Relaxed structures from a DFT study of HBr adsorbed on fluorinated bixbyite Y2O3(111), with 3.1 bridging F per nm²

They can include metastable forms and reference structures, such as a clean host or a free molecule. Learned potentials proposed many of the starting structures, and made any amorphous part.

A slab (BrF12HO66Y48), relaxed in r2SCAN+rVV10 with the first 43 atoms held:
128
Lattice="14.9658 0 0 -7.4829 12.9608 0 0 0 26" pbc="T T F"
F 4.047 0.017 5.001
F 12.923 3.493 5
F 5.474 9.456 5.006
F 0.049 6.609 5.212
F -1.782 9.61 5.212
F 1.732 9.696 5.212
O 3.622 6.319 5.573
O -3.82 6.661 5.574
O 0.197 12.935 5.573
O 10.936 0.109 5.799
O 9.258 3.16 5.781
O 2.113 3.43 5.799
O 5.593 3.358 5.781
O 7.597 6.435 5.781
O 9.4 9.412 5.8
Y -1.974 5.538 6.064
Y 3.67 8.479 6.064
Y -1.698 11.896 6.064
Y 3.773 2.04 6.223
Y 7.346 2.067 6.154
Y 11.31 2.242 6.223
Y 9.499 5.325 6.154
Y 5.602 5.561 6.154
Y 7.366 8.671 6.223
Y 0 8.637 6.348
Y 1.764 5.469 6.401
Y -3.626 8.694 6.401
Y 1.86 11.75 6.401
Y 0.272 2.369 6.498
Y -5.563 11.536 6.499
Y 5.291 12.004 6.497
O 1.866 0.789 6.745
O 13.347 1.215 6.743
O 7.237 10.947 6.746
O 5.519 0.789 7.097
O 11.52 4.381 7.097
O -0.263 4.499 7.071
O 5.409 7.783 7.095
O 3.713 10.479 7.072
O -3.451 10.934 7.072
O -1.658 7.551 7.281
O 1.77 7.746 7.28
O -0.112 10.617 7.281
O 7.577 2.334 8.294
O 5.713 5.24 8.301
O 9.158 5.425 8.3
O 11.043 1.944 8.451
O 3.651 2.412 8.462
O 7.76 8.586 8.471
O 2.036 5.142 8.615
O -4.056 8.623 8.627
O 2.012 12.152 8.608
O 0.253 2.146 8.725
O -5.746 11.655 8.729
O 5.489 12.104 8.716
Y 2.118 0.927 9.104
Y 13.1 1.367 9.091
Y 7.216 10.663 9.066
Y 5.636 1.333 9.189
Y 10.985 4.189 9.17
Y 5.821 7.411 9.19
Y 0.006 4.338 9.322
Y -3.722 10.781 9.321
Y 3.718 10.796 9.31
Y 9.143 1.23 9.44
Y 7.485 4.325 9.354
Y 3.977 4.419 9.446
Y 1.874 7.263 9.511
Y 9.327 7.308 9.489
Y -2.134 7.694 9.5
Y 0.26 10.956 9.492
O -0.256 6.505 9.893
O 1.981 9.485 9.883
O -1.713 9.925 9.865
O 12.942 3.483 9.995
O 5.468 9.469 9.992
O -3.453 12.951 10.011
O 7.22 0.078 10.15
O 11.271 6.178 10.131
O 3.943 6.669 10.163
O 5.798 3.223 10.37
O 9.275 3.4 10.365
O 7.4 6.358 10.397
O 13.193 0.882 11.32
O 1.649 1.084 11.332
O 7.587 11.003 11.295
O 9.574 0.866 11.519
O 3.458 4.231 11.526
O 0.286 4.183 11.559
O 9.515 7.879 11.647
O -3.995 10.585 11.609
O 3.713 11.107 11.551
O 1.649 7.381 11.805
O -2.002 7.814 11.751
O 0.287 10.715 11.774
Y 2.137 9.547 12.136
Y -1.797 10.041 12.112
Y -1.735 3.159 12.198
Y -0.296 6.346 12.158
Y 5.553 9.856 12.197
Y -3.841 12.878 12.217
Y -0.014 0.034 12.256
Y 11.19 6.454 12.329
Y 3.651 6.368 12.406
Y 9.037 9.816 12.436
Y 0.138 12.938 12.398
Y 9.362 3.045 12.514
Y 5.463 3.305 12.521
Y 7.613 6.576 12.55
Y 11.294 0.157 12.558
Y 1.979 3.1 12.56
O -2.091 5.183 12.807
O 4.007 8.517 12.808
O -1.895 12.171 12.782
O 7.365 2.193 12.876
O 9.348 5.246 12.869
O 5.714 5.475 12.884
O 11.37 2.318 13.046
O 7.25 8.702 13.035
O 3.818 1.945 13.051
F -0.048 2.026 13.403
F 5.748 11.895 13.383
F -5.729 11.968 13.395
F 2 12.223 13.644
F 2.135 5.105 13.658
F -3.461 8.017 14.233
H -2.495 8.127 14.404
Br -0.495 8.536 14.455

A slab (BrF12HO66Y48), relaxed in r2SCAN+rVV10 with the first 43 atoms held:
128
Lattice="14.9658 0 0 -7.4829 12.9608 0 0 0 26" pbc="T T F"
F 4.047 0.017 5.001
F 12.923 3.493 5
F 5.474 9.456 5.006
F 0.049 6.609 5.212
F -1.782 9.61 5.212
F 1.732 9.696 5.212
O 3.622 6.319 5.573
O -3.82 6.661 5.574
O 0.197 12.935 5.573
O 10.936 0.109 5.799
O 9.258 3.16 5.781
O 2.113 3.43 5.799
O 5.593 3.358 5.781
O 7.597 6.435 5.781
O 9.4 9.412 5.8
Y -1.974 5.538 6.064
Y 3.67 8.479 6.064
Y -1.698 11.896 6.064
Y 3.773 2.04 6.223
Y 7.346 2.067 6.154
Y 11.31 2.242 6.223
Y 9.499 5.325 6.154
Y 5.602 5.561 6.154
Y 7.366 8.671 6.223
Y 0 8.637 6.348
Y 1.764 5.469 6.401
Y -3.626 8.694 6.401
Y 1.86 11.75 6.401
Y 0.272 2.369 6.498
Y -5.563 11.536 6.499
Y 5.291 12.004 6.497
O 1.866 0.789 6.745
O 13.347 1.215 6.743
O 7.237 10.947 6.746
O 5.519 0.789 7.097
O 11.52 4.381 7.097
O -0.263 4.499 7.071
O 5.409 7.783 7.095
O 3.713 10.479 7.072
O -3.451 10.934 7.072
O -1.658 7.551 7.281
O 1.77 7.746 7.28
O -0.112 10.617 7.281
O 7.604 2.313 8.301
O 5.717 5.228 8.293
O 9.166 5.39 8.301
O 11.04 1.943 8.471
O 3.647 2.421 8.451
O 7.748 8.589 8.462
O 2.036 5.138 8.608
O -4.045 8.622 8.616
O 2.014 12.158 8.627
O 0.257 2.15 8.716
O -5.747 11.664 8.726
O 5.486 12.105 8.728
Y 2.12 0.927 9.092
Y 13.111 1.375 9.065
Y 7.229 10.659 9.104
Y 5.621 1.349 9.17
Y 10.992 4.21 9.191
Y 5.821 7.41 9.188
Y 0.009 4.338 9.31
Y -3.726 10.781 9.323
Y 3.716 10.79 9.32
Y 7.488 4.312 9.354
Y 3.979 4.423 9.44
Y 9.324 7.302 9.446
Y 9.15 1.225 9.489
Y 1.877 7.253 9.492
Y -2.128 7.702 9.511
Y 0.249 10.957 9.5
O -0.258 6.497 9.883
O 1.971 9.477 9.864
O -1.718 9.925 9.893
O 4.031 0.007 9.997
O 12.951 3.485 9.992
O 5.461 9.471 10.01
O 7.2 0.106 10.132
O 3.943 6.664 10.149
O 11.289 6.207 10.163
O 5.792 3.224 10.366
O 9.29 3.369 10.398
O 7.377 6.324 10.369
O 13.22 0.883 11.294
O 1.652 1.089 11.321
O 7.6 10.986 11.332
O 3.448 4.232 11.519
O 9.42 7.846 11.526
O 9.551 0.776 11.648
O 0.281 4.186 11.551
O -4 10.617 11.56
O 3.684 11.123 11.609
O 1.655 7.35 11.773
O -1.912 7.837 11.806
O 0.287 10.783 11.751
Y -0.281 6.331 12.136
Y 2.114 9.492 12.111
Y -1.722 3.219 12.196
Y 5.593 9.844 12.216
Y -1.836 10.039 12.159
Y -3.877 12.879 12.199
Y 7.48 0.038 12.329
Y -7.445 12.951 12.256
Y 11.467 0.222 12.436
Y 3.654 6.367 12.398
Y -3.791 6.61 12.407
Y 9.373 3.075 12.55
Y 5.441 3.326 12.514
Y 7.616 6.573 12.521
Y 1.974 3.096 12.558
Y 9.18 9.692 12.561
O -2.107 5.227 12.808
O 4.007 8.512 12.782
O -1.946 12.175 12.809
O 7.354 2.237 12.869
O 9.37 5.27 12.884
O 5.701 5.481 12.877
O 3.808 1.951 13.046
O 11.396 2.326 13.035
O 7.261 8.677 13.052
F -0.054 2.03 13.384
F 5.748 11.934 13.395
F -5.702 11.985 13.404
F 2.102 5.114 13.642
F -4.128 8.554 13.659
F 1.203 11.946 14.231
H 0.813 11.055 14.406
Br 0.166 9.119 14.456

A slab (BrF12HO66Y48), relaxed in r2SCAN+rVV10 with the first 43 atoms held:
128
Lattice="14.9658 0 0 -7.4829 12.9608 0 0 0 26" pbc="T T F"
F 4.047 0.017 5.001
F 12.923 3.493 5
F 5.474 9.456 5.006
F 0.049 6.609 5.212
F -1.782 9.61 5.212
F 1.732 9.696 5.212
O 3.622 6.319 5.573
O -3.82 6.661 5.574
O 0.197 12.935 5.573
O 10.936 0.109 5.799
O 9.258 3.16 5.781
O 2.113 3.43 5.799
O 5.593 3.358 5.781
O 7.597 6.435 5.781
O 9.4 9.412 5.8
Y -1.974 5.538 6.064
Y 3.67 8.479 6.064
Y -1.698 11.896 6.064
Y 3.773 2.04 6.223
Y 7.346 2.067 6.154
Y 11.31 2.242 6.223
Y 9.499 5.325 6.154
Y 5.602 5.561 6.154
Y 7.366 8.671 6.223
Y 0 8.637 6.348
Y 1.764 5.469 6.401
Y -3.626 8.694 6.401
Y 1.86 11.75 6.401
Y 0.272 2.369 6.498
Y -5.563 11.536 6.499
Y 5.291 12.004 6.497
O 1.866 0.789 6.745
O 13.347 1.215 6.743
O 7.237 10.947 6.746
O 5.519 0.789 7.097
O 11.52 4.381 7.097
O -0.263 4.499 7.071
O 5.409 7.783 7.095
O 3.713 10.479 7.072
O -3.451 10.934 7.072
O -1.658 7.551 7.281
O 1.77 7.746 7.28
O -0.112 10.617 7.281
O 7.607 2.29 8.312
O 5.7 5.228 8.295
O 9.165 5.391 8.301
O 11.037 1.944 8.478
O 3.655 2.421 8.46
O 7.76 8.576 8.459
O 2.042 5.156 8.61
O -4.05 8.605 8.61
O 2 12.152 8.63
O 0.246 2.143 8.72
O -5.752 11.672 8.711
O 5.504 12.106 8.722
Y 2.118 0.931 9.098
Y 13.093 1.355 9.109
Y 7.235 10.653 9.093
Y 5.642 1.327 9.192
Y 10.981 4.203 9.183
Y 5.823 7.407 9.185
Y 0.021 4.336 9.275
Y 7.476 4.309 9.336
Y -3.75 10.786 9.293
Y 3.735 10.803 9.304
Y 9.16 1.208 9.518
Y 3.971 4.423 9.455
Y 1.88 7.298 9.515
Y 9.324 7.297 9.461
Y -2.122 7.687 9.502
Y 0.226 10.925 9.512
O -0.232 6.495 9.874
O 1.984 9.52 9.888
O -1.768 9.903 9.863
O 4.034 0.008 9.992
O -2.015 3.49 9.975
O 5.479 9.457 9.978
O 7.231 0.058 10.202
O 11.302 6.197 10.171
O 3.928 6.683 10.169
O 5.787 3.222 10.366
O 9.264 3.393 10.398
O 7.38 6.32 10.371
O 1.639 1.092 11.323
O 7.624 10.978 11.309
O 13.151 0.916 11.388
O 0.289 4.147 11.499
O 3.44 4.251 11.543
O -4.056 10.653 11.504
O 3.788 11.135 11.524
O 9.452 7.833 11.553
O 9.591 0.89 11.67
O 1.623 7.456 11.839
O -1.859 7.806 11.825
O 0.152 10.601 11.784
Y -1.652 3.194 12.131
Y -0.231 6.28 12.107
Y 2.169 9.661 12.143
Y -1.981 10.011 12.111
Y 5.628 9.83 12.191
Y -3.876 12.89 12.198
Y 7.471 12.947 12.263
Y 3.634 6.413 12.402
Y -3.76 6.581 12.396
Y 0.087 12.859 12.418
Y 9.249 3.068 12.531
Y 5.425 3.32 12.516
Y 7.616 6.567 12.524
Y 9.175 9.712 12.545
Y 1.967 3.081 12.555
Y 11.297 0.037 12.699
O -2.076 5.193 12.791
O 4.009 8.544 12.791
O -1.948 12.144 12.816
O 7.305 2.173 12.865
O 9.365 5.262 12.893
O 5.69 5.486 12.878
O 7.288 8.666 13.045
O 3.793 1.957 13.054
O 11.38 2.478 13.146
F 5.815 11.812 13.35
F -0.032 2.051 13.38
F 1.921 11.714 13.398
F -5.701 11.985 13.389
F -3.922 8.698 13.54
F 1.933 5.188 13.56
H 11.444 2.355 14.115
Br 11.181 0.523 15.479

A slab (BrF12HO66Y48), relaxed in r2SCAN+rVV10 with the first 43 atoms held:
128
Lattice="14.9658 0 0 -7.4829 12.9608 0 0 0 26" pbc="T T F"
F 4.047 0.017 5.001
F 12.923 3.493 5
F 5.474 9.456 5.006
F 0.049 6.609 5.212
F -1.782 9.61 5.212
F 1.732 9.696 5.212
O 3.622 6.319 5.573
O -3.82 6.661 5.574
O 0.197 12.935 5.573
O 10.936 0.109 5.799
O 9.258 3.16 5.781
O 2.113 3.43 5.799
O 5.593 3.358 5.781
O 7.597 6.435 5.781
O 9.4 9.412 5.8
Y -1.974 5.538 6.064
Y 3.67 8.479 6.064
Y -1.698 11.896 6.064
Y 3.773 2.04 6.223
Y 7.346 2.067 6.154
Y 11.31 2.242 6.223
Y 9.499 5.325 6.154
Y 5.602 5.561 6.154
Y 7.366 8.671 6.223
Y 0 8.637 6.348
Y 1.764 5.469 6.401
Y -3.626 8.694 6.401
Y 1.86 11.75 6.401
Y 0.272 2.369 6.498
Y -5.563 11.536 6.499
Y 5.291 12.004 6.497
O 1.866 0.789 6.745
O 13.347 1.215 6.743
O 7.237 10.947 6.746
O 5.519 0.789 7.097
O 11.52 4.381 7.097
O -0.263 4.499 7.071
O 5.409 7.783 7.095
O 3.713 10.479 7.072
O -3.451 10.934 7.072
O -1.658 7.551 7.281
O 1.77 7.746 7.28
O -0.112 10.617 7.281
O 7.581 2.321 8.291
O 5.707 5.229 8.291
O 9.158 5.398 8.292
O 11.052 1.948 8.457
O 3.65 2.413 8.454
O 7.747 8.587 8.456
O 2.042 5.152 8.618
O -4.052 8.624 8.614
O 2.015 12.147 8.615
O 0.256 2.155 8.728
O -5.753 11.661 8.729
O 5.487 12.092 8.729
Y 2.118 0.927 9.098
Y 13.104 1.368 9.101
Y 7.234 10.661 9.077
Y 5.636 1.327 9.186
Y 10.995 4.212 9.186
Y 5.83 7.398 9.178
Y 0.009 4.35 9.334
Y 7.488 4.309 9.344
Y -3.726 10.776 9.328
Y 3.704 10.789 9.318
Y 9.153 1.233 9.44
Y 3.981 4.405 9.421
Y 9.325 7.3 9.443
Y 1.882 7.276 9.512
Y -2.133 7.699 9.508
Y 0.232 10.961 9.491
O -0.236 6.527 9.906
O 1.957 9.497 9.904
O -1.727 9.925 9.891
O -2.014 3.487 10.006
O 5.471 9.452 10.007
O -3.456 12.958 9.999
O 7.222 0.091 10.151
O 11.271 6.207 10.152
O 3.964 6.667 10.183
O 5.792 3.217 10.368
O 9.282 3.398 10.366
O 7.372 6.32 10.367
O 13.194 0.865 11.327
O 1.649 1.087 11.327
O 7.57 10.982 11.336
O 9.587 0.855 11.519
O 3.439 4.21 11.503
O 9.396 7.852 11.528
O 0.29 4.205 11.58
O -4.006 10.61 11.575
O 3.73 11.03 11.596
O 0.264 10.739 11.747
O 1.737 7.383 11.793
O -1.972 7.831 11.762
Y 5.688 9.936 12.139
Y -1.743 3.201 12.213
Y -0.298 6.39 12.181
Y 2.034 9.593 12.178
Y -1.836 10.024 12.175
Y -3.846 12.866 12.206
Y 0.007 0.018 12.263
Y 3.622 6.243 12.363
Y -3.8 6.603 12.399
Y 0.132 12.943 12.391
Y 9.383 3.071 12.516
Y 5.474 3.282 12.52
Y 7.612 6.566 12.509
Y 11.304 0.154 12.55
Y 1.963 3.064 12.558
Y 9.189 9.689 12.576
O -2.113 5.233 12.793
O -1.897 12.18 12.786
O 7.384 2.206 12.875
O 9.353 5.27 12.87
O 5.684 5.468 12.882
O 3.821 1.944 13.041
O 11.375 2.309 13.056
O 4.043 8.519 13.116
O 7.22 8.677 13.052
F -0.046 2.032 13.401
F 5.76 11.896 13.399
F -5.707 11.978 13.393
F 2.002 12.146 13.598
F 2.187 5.052 13.683
F -4.167 8.537 13.677
H 4.303 8.456 14.042
Br 0.009 8.658 14.265
